Relaxed structures: Fm-3m NaF(100) on Fd-3m C(111)

5 cells of NaF(100) on 9 of C(111), with [001] along [1-21]; the film is strained by −0.4% and −4.1% in the plane and +1.0% along its normal. The learned potential PET-MAD placed the film on the substrate, for up to three pairs of terminations. DFT then relaxed up to 6 Å on each side of the interface, with the rest of the substrate held and the rest of the film rigid, and the same atoms of each slab alone.

The strained slab of Fm-3m NaF(100) alone (40 F and 40 Na atoms), relaxed in r2SCAN+rVV10:
80
Lattice="0 4.3586 0 -11.324 -2.1793 0 0 0 30.24" pbc="T T F"
F -7.022 0.097 7.044
F -2.492 0.096 7.042
F -9.286 2.275 7.044
F -4.757 2.276 7.043
F -0.226 2.275 7.046
Na -9.286 0.096 7.06
Na -4.757 0.097 7.059
Na -0.227 0.096 7.061
Na -7.021 2.276 7.06
Na -2.491 2.275 7.06
F -9.286 0.097 9.364
Na -7.021 0.097 9.361
F -4.757 0.097 9.363
Na -2.492 0.097 9.358
F -0.227 0.097 9.365
Na -9.286 2.276 9.356
F -7.022 2.277 9.364
Na -4.757 2.276 9.358
F -2.492 2.276 9.363
Na -0.227 2.276 9.364
Na -9.288 0.098 11.671
F -7.023 0.099 11.673
Na -4.76 0.098 11.672
F -2.494 0.098 11.672
Na -0.229 0.098 11.673
F -9.288 2.278 11.671
Na -7.024 2.278 11.673
F -4.759 2.278 11.672
Na -2.495 2.277 11.673
F -0.229 2.278 11.673
F -9.288 0.099 13.98
Na -7.023 0.099 13.98
F -4.758 0.099 13.98
Na -2.494 0.099 13.98
F -0.229 0.099 13.98
Na -9.288 2.279 13.98
F -7.023 2.279 13.98
Na -4.758 2.279 13.98
F -2.494 2.279 13.98
Na -0.229 2.279 13.98
Na -9.288 0.099 16.276
F -7.023 0.099 16.276
Na -4.758 0.099 16.276
F -2.494 0.099 16.276
Na -0.229 0.099 16.276
F -9.288 2.279 16.276
Na -7.023 2.279 16.276
F -4.758 2.279 16.276
Na -2.494 2.279 16.276
F -0.229 2.279 16.276
F -9.288 0.099 18.572
Na -7.023 0.099 18.572
F -4.758 0.099 18.572
Na -2.494 0.099 18.572
F -0.229 0.099 18.572
Na -9.288 2.279 18.572
F -7.023 2.279 18.572
Na -4.758 2.279 18.572
F -2.494 2.279 18.572
Na -0.229 2.279 18.572
Na -9.282 0.102 20.884
F -7.017 0.103 20.876
Na -4.752 0.102 20.884
F -2.487 0.103 20.876
Na -0.223 0.102 20.884
F -9.282 2.283 20.876
Na -7.017 2.281 20.884
F -4.752 2.283 20.876
Na -2.487 2.282 20.884
F -0.222 2.283 20.876
F -9.288 0.099 23.215
Na -7.023 0.098 23.175
F -4.758 0.099 23.215
Na -2.494 0.098 23.175
F -0.228 0.099 23.215
Na -9.288 2.277 23.175
F -7.023 2.278 23.215
Na -4.758 2.277 23.175
F -2.493 2.278 23.215
Na -0.229 2.277 23.175
